Sr2Au2TiSe5 (C2/m)

This crystal was built from Sr2Cu2HfSe5 (C2/m; itself a constructed crystal) by replacing Hf by Ti, then replacing Cu by Au.

VASP relaxed the cell in r2SCAN, with PBE PAW potentials (Ti_sv, Se, Sr_sv, Au), a 520 eV cutoff, Gaussian smearing of 0.1 eV. A copy was also relaxed with PBEsol (Quantum ESPRESSO) and the machine-learned potential SevenNet-l3i5.

Computing times, on virtual CPUs of a shared Intel Xeon server
Method | k-points | One run
r2SCAN (VASP) | 8×8×8 | not given
r2SCAN (GPAW) | 8×8×8 | 30 min on 8 CPUs
PBEsol (Quantum ESPRESSO) | 8×8×8 | not given
HSE06 (VASP) | 5×5×5 | not given
SevenNet-l3i5 | n/a | under 1 s on 1 CPU
One run is the wall time to compute the 10-atom cell from scratch, at fixed geometry with those k-points, plus any analysis of its bands, orbitals and charges, which differs between methods.

An atom moved by 1.6 Å as the cell relaxed, so its bonds may not be those that it was built with. The cell's proportions changed by 32% as it relaxed. A machine-learned potential finds that this structure, once disturbed, distorts and gains at least 16 meV per atom. The density of states is a broadened average over interpolated bands, and can be 20% or more from the value at the Fermi level itself.

The crystal is monoclinic, C2/m (No. 12), with a = 12.309 Å, b = 3.995 Å, c = 10.888 Å, β = 116.1°. Its sites are Au 4i (0.3174, 0, 0.5884); Se 2d (0, 1/2, 1/2), 4i (0.1504, 0, 0.2524), 4i (0.3811, 0, 0.0400); Sr 4i (0.1302, 0, 0.7372); Ti 2a (0, 0, 0).

At 0 K, SevenNet-l3i5 finds it unstable, with imaginary vibration at the zone centre (down to 98i cm⁻¹).

Formation energy (eV/atom): r2SCAN gives −1.234, PBEsol gives −1.072, SevenNet-l3i5 gives −1.088
Volume per atom (Å³): r2SCAN gives 24.03, PBEsol gives 22.99, SevenNet-l3i5 gives 24.70
Bulk modulus (GPa): SevenNet-l3i5 gives 53
Density of states at E_F (states/eV per atom): r2SCAN gives 0.17, PBEsol gives 0.22

It has no band gap in r2SCAN, and the states at the Fermi level are mainly Ti d, Se p and Au d.